Relaxed structures: R-3 BiI3(0001) on Fd-3m Si(111)

1 cell of BiI3(0001) on 4 of Si(111), with [2-1-10] along [10-1]; the film is strained by +1.6% and +1.6% in the plane and −0.9% along its normal. The learned potential PET-MAD placed the film on the substrate, for up to three pairs of terminations. DFT then relaxed up to 6 Å on each side of the interface, with the rest of the substrate held and the rest of the film rigid, and the same atoms of each slab alone.

The interface (6 Bi, 4 H, 18 I and 64 Si atoms), relaxed in r2SCAN+rVV10:
92
Lattice="7.6806 0 0 -3.8403 6.6516 0 0 0 57.6" pbc="T T F"
H 0.012 0.006 6.907
H 3.852 0.006 6.907
H -1.909 3.332 6.907
H 1.932 3.332 6.907
Si 0.009 0.004 8.4
Si 3.849 0.004 8.4
Si -1.912 3.33 8.4
Si 1.929 3.33 8.4
Si 1.928 1.111 9.157
Si 5.768 1.111 9.157
Si 0.008 4.437 9.157
Si 3.848 4.437 9.157
Si 1.929 1.112 11.506
Si 5.77 1.112 11.506
Si 0.009 4.438 11.506
Si 3.85 4.438 11.506
Si 0.01 2.22 12.285
Si 3.85 2.22 12.285
Si -1.911 5.546 12.285
Si 1.93 5.546 12.285
Si 0 2.217 14.632
Si 3.84 2.217 14.632
Si -1.92 5.543 14.632
Si 1.92 5.543 14.632
Si 0 0 15.416
Si 3.84 0 15.416
Si -1.92 3.326 15.416
Si 1.92 3.326 15.416
Si 0 0 17.768
Si 3.84 0 17.768
Si -1.92 3.326 17.768
Si 1.92 3.326 17.768
Si 1.92 1.109 18.551
Si 5.76 1.109 18.551
Si 0 4.434 18.551
Si 3.84 4.434 18.551
Si 1.92 1.109 20.903
Si 5.76 1.109 20.903
Si 0 4.434 20.903
Si 3.84 4.434 20.903
Si 0 2.217 21.687
Si 3.84 2.217 21.687
Si -1.92 5.543 21.687
Si 1.92 5.543 21.687
Si 0 2.217 24.039
Si 3.84 2.217 24.039
Si -1.92 5.543 24.039
Si 1.92 5.543 24.039
Si 0 0 24.823
Si 3.84 0 24.823
Si -1.92 3.326 24.823
Si 1.92 3.326 24.823
Si 3.853 0.005 27.175
Si 1.901 3.333 27.168
Si 5.755 3.32 27.194
Si 3.84 6.635 27.169
Si 1.918 1.11 27.93
Si 5.781 1.096 27.982
Si -0.011 4.447 27.973
Si 3.819 4.421 27.972
Si 5.792 0.994 30.348
Si 1.92 1.12 30.283
Si 0.072 4.504 30.332
Si 3.719 4.483 30.332
Si 3.888 2.22 30.941
Si -0.004 2.26 31.002
Si -1.96 5.523 30.953
Si 1.899 5.531 31.45
I 3.998 1.871 33.441
I 0.114 2.42 33.524
I -2.185 5.619 33.455
Bi 1.249 5.236 34.643
Bi 3.784 4.006 35.818
I 6.735 0.052 36.821
I -0.455 4.199 36.892
I 2.814 1.719 37.195
I 5.6 2.09 40.335
I 1.713 4.234 40.337
I -2.174 6.525 40.341
Bi 0.433 2.069 42.132
Bi 4.274 4.279 42.104
I 2.991 2.115 43.901
I -0.893 4.26 43.902
I 3.042 6.473 43.897
I 5.568 2.016 47.165
I 1.668 4.295 47.167
I -2.088 6.537 47.165
Bi 0.432 2.067 48.944
Bi 0.434 6.499 48.945
I 2.962 2.031 50.72
I -0.8 4.27 50.72
I 2.978 6.545 50.72

The strained slab of R-3 BiI3(0001) alone (6 Bi and 18 I atoms), relaxed in r2SCAN+rVV10:
24
Lattice="7.6806 0 0 -3.8403 6.6516 0 0 0 30.24" pbc="T T F"
I 5.512 2.092 6.519
I 1.751 4.332 6.52
I -2.109 6.47 6.52
Bi 4.279 4.301 8.294
Bi 0.44 6.514 8.294
I 3.05 2.066 10.071
I -0.853 4.345 10.073
I 2.965 6.479 10.074
I 5.605 2.105 13.336
I 1.718 4.249 13.338
I -2.169 6.541 13.342
Bi 0.437 2.084 15.133
Bi 4.279 4.295 15.106
I 2.995 2.13 16.902
I -0.888 4.275 16.904
I 3.047 6.488 16.898
I 5.573 2.031 20.166
I 1.672 4.31 20.168
I -2.083 6.552 20.166
Bi 0.437 2.082 21.945
Bi 0.439 6.514 21.947
I 2.966 2.046 23.721
I -0.796 4.286 23.721
I 2.983 6.56 23.721
